Relaxed crystal structures

VH2P3O10 (P21/c), relaxed in r2SCAN+U:
{"group": "P2_1/c", "cell": {"a": 7.394, "b": 8.872, "c": 12.41, "beta": 113.3}, "sites": [["V", "4e", 0.25, 0.0715, 0.2087], ["H", "4e", 0.2452, 0.6812, 0.8874], ["H", "4e", 0.2188, 0.1431, 0.4426], ["P", "4e", 0.1456, 0.1084, 0.7935], ["P", "4e", 0.2112, 0.619, 0.4782], ["P", "4e", 0.3509, 0.1094, 0.6331], ["O", "4e", 0.0086, 0.1396, 0.076], ["O", "4e", 0.0712, 0.5761, 0.7506], ["O", "4e", 0.2021, 0.2282, 0.3169], ["O", "4e", 0.2002, 0.0856, 0.5056], ["O", "4e", 0.2283, 0.041, 0.7042], ["O", "4e", 0.2625, 0.0204, 0.9107], ["O", "4e", 0.3038, 0.5828, 0.6057], ["O", "4e", 0.3202, 0.7423, 0.9564], ["O", "4e", 0.3975, 0.2271, 0.1652], ["O", "4e", 0.4716, 0.511, 0.8418]]}

VO2F (P31), relaxed in r2SCAN+U:
{"group": "P3_1", "cell": {"a": 5.051, "c": 13.01}, "sites": [["V", "3a", 0.6567, 0.6187, 0.008], ["V", "3a", 0.001, 0.3679, 0.1748], ["F", "3a", 0.7603, -0.005, 0.0657], ["O", "3a", 0.3545, 0.4168, 0.0765], ["O", "3a", 0.9293, 0.5762, 0.0702], ["O", "3a", 0.579, 0.3368, 0.9037], ["F", "3a", 0.0014, 0.9255, 0.9008], ["O", "3a", 0.4204, 0.7607, 0.9084]]}

VO2F (P32), relaxed in r2SCAN+U:
{"group": "P3_2", "cell": {"a": 5.239, "c": 6.466}, "sites": [["V", "3a", 0.6516, 0.6293, 0.04], ["F", "3a", 0.856, 0.0076, 0.1491], ["O", "3a", 0.3606, 0.5049, 0.181], ["O", "3a", 0.8544, 0.5031, 0.1599]]}

Al2VO4(PO4) (C2), relaxed in r2SCAN+U:
{"group": "C2", "cell": {"a": 7.331, "b": 7.348, "c": 7.199, "beta": 89.93}, "sites": [["V", "2a", 0, 0.295, 0], ["P", "2b", 0, 0.6894, 0.5], ["Al", "4c", 0.198, 0.9903, 0.7408], ["O", "4c", 0.0519, 0.1648, 0.8119], ["O", "4c", 0.1816, 0.427, 0.0598], ["O", "4c", 0.9305, 0.8083, 0.341], ["O", "4c", 0.8455, 0.568, 0.5692]]}

Al2VO4(PO4) (C2), relaxed in r2SCAN+U:
{"group": "I2", "cell": {"a": 7.4, "b": 7.399, "c": 14.584, "beta": 89.74}, "sites": [["V", "4c", 0.2955, 0, 0.8752], ["P", "4c", 0.7969, 0.5022, 0.8746], ["Al", "2a", 0, 0.2324, 0], ["Al", "2b", 0.5, 0.6785, 0], ["Al", "4c", 0.9731, 0.7972, 0.7541], ["O", "4c", 0.1805, 0.0975, 0.9636], ["O", "4c", 0.147, 0.9375, 0.7926], ["O", "4c", 0.4456, 0.1507, 0.8302], ["O", "4c", 0.4073, 0.8147, 0.9146], ["O", "4c", 0.6636, 0.5374, 0.9529], ["O", "4c", 0.6996, 0.4299, 0.7902], ["O", "4c", 0.8929, 0.6779, 0.8489], ["O", "4c", 0.9363, 0.364, 0.9066]]}

VSiO(PO4)2 (P4/ncc), relaxed in r2SCAN+U:
{"group": "P4/ncc", "origin": 2, "cell": {"a": 8.737, "c": 8.147}, "sites": [["V", "4c", 0.25, 0.25, 0.3558], ["Si", "4b", 0.75, 0.25, 0], ["P", "8f", 0.5706, 0.4294, 0.25], ["O", "16g", 0.6906, 0.3907, 0.3885], ["O", "16g", 0.4114, 0.4038, 0.31], ["O", "4c", 0.25, 0.25, 0.5514]]}

Al8V5O20(PO4)3 (P1), relaxed in r2SCAN+U:
{"group": "P1", "cell": {"a": 7.478, "b": 7.469, "c": 14.713, "alpha": 90.02, "beta": 89.84, "gamma": 90.04}, "sites": [["V", "1a", 0.2955, 0, 0.8752], ["V", "1a", 0.7009, -0.0013, 0.1254], ["V", "1a", 0.7758, 0.4976, 0.3756], ["V", "1a", 0.1899, 0.5006, 0.6251], ["V", "1a", 0.7893, 0.5017, 0.8751], ["P", "1a", 0.1903, 0.501, 0.1282], ["P", "1a", 0.2839, 0.002, 0.3752], ["P", "1a", 0.699, -0.0003, 0.6226], ["Al", "1a", 0.0057, 0.2201, 0.0032], ["Al", "1a", 0.4872, 0.7308, 0.5015], ["Al", "1a", 0.4823, 0.6848, 0.0032], ["Al", "1a", -0.0143, 0.1847, 0.4976], ["Al", "1a", 0.9733, 0.81, 0.7534], ["Al", "1a", 0.0092, 0.7913, 0.2513], ["Al", "1a", 0.4666, 0.2932, 0.2512], ["Al", "1a", 0.5123, 0.2873, 0.7409], ["O", "1a", 0.1869, 0.0909, 0.9661], ["O", "1a", 0.8271, 0.0865, 0.0399], ["O", "1a", 0.6555, 0.5882, 0.4623], ["O", "1a", 0.3075, 0.6019, 0.5405], ["O", "1a", 0.1472, 0.9469, 0.792], ["O", "1a", 0.8391, 0.9299, 0.2101], ["O", "1a", 0.6343, 0.4357, 0.2913], ["O", "1a", 0.3339, 0.4196, 0.7041], ["O", "1a", 0.4448, 0.1485, 0.8304], ["O", "1a", 0.5569, 0.1555, 0.167], ["O", "1a", 0.9238, 0.6525, 0.3361], ["O", "1a", 0.0517, 0.6539, 0.6744], ["O", "1a", 0.4034, 0.813, 0.9121], ["O", "1a", 0.5804, 0.8225, 0.085], ["O", "1a", 0.8883, 0.3138, 0.4125], ["O", "1a", 0.0694, 0.3274, 0.5814], ["O", "1a", 0.6412, 0.5348, 0.9609], ["O", "1a", 0.3122, 0.5561, 0.0498], ["O", "1a", 0.1548, 0.0531, 0.4515], ["O", "1a", 0.8261, 0.0415, 0.544], ["O", "1a", 0.6827, 0.426, 0.7807], ["O", "1a", 0.298, 0.4282, 0.208], ["O", "1a", 0.1831, 0.9196, 0.2951], ["O", "1a", 0.8041, 0.9385, 0.7059], ["O", "1a", 0.8915, 0.6989, 0.8493], ["O", "1a", 0.0839, 0.6637, 0.1598], ["O", "1a", 0.3836, 0.1681, 0.342], ["O", "1a", 0.5913, 0.1663, 0.6478], ["O", "1a", 0.943, 0.3483, 0.9095], ["O", "1a", 0.0622, 0.3561, 0.0949], ["O", "1a", 0.4191, 0.8675, 0.4121], ["O", "1a", 0.5697, 0.8526, 0.5932]]}

Al2VO4(PO4) (P3121), relaxed in r2SCAN+U:
{"group": "P3_121", "cell": {"a": 10.234, "c": 11.224}, "sites": [["V", "3b", 0.2455, 0, "5/6"], ["V", "3b", 0.7204, 0, "5/6"], ["P", "6c", 0.2295, 0.4938, 0.8311], ["Al", "3a", 0.2394, 0, "1/3"], ["Al", "3a", 0.7235, 0, "1/3"], ["Al", "6c", 0.2448, 0.5213, 0.3317], ["O", "6c", 0.2168, 0.1461, 0.391], ["O", "6c", 0.6943, 0.6205, 0.3917], ["O", "6c", 0.7061, 0.1414, 0.406], ["O", "6c", 0.2154, 0.6609, 0.3926], ["O", "6c", 0.2183, 0.1377, 0.8908], ["O", "6c", 0.6945, 0.1401, 0.889], ["O", "6c", 0.2099, 0.6203, 0.8847], ["O", "6c", 0.7071, 0.6305, 0.882]]}

Al2VO4(PO4) (I-4), relaxed in r2SCAN+U:
{"group": "I-4", "cell": {"a": 7.375, "c": 15.297}, "sites": [["V", "2a", 0, 0, 0], ["V", "2c", 0, 0.5, 0.25], ["P", "2b", 0, 0, 0.5], ["P", "2d", 0, 0.5, 0.75], ["Al", "8g", 0.2711, 0.2581, 0.1251], ["O", "8g", 0.0968, 0.1624, 0.0635], ["O", "8g", 0.4419, 0.3402, 0.0571], ["O", "8g", 0.1786, 0.4353, 0.1867], ["O", "8g", 0.3572, 0.0907, 0.1929]]}
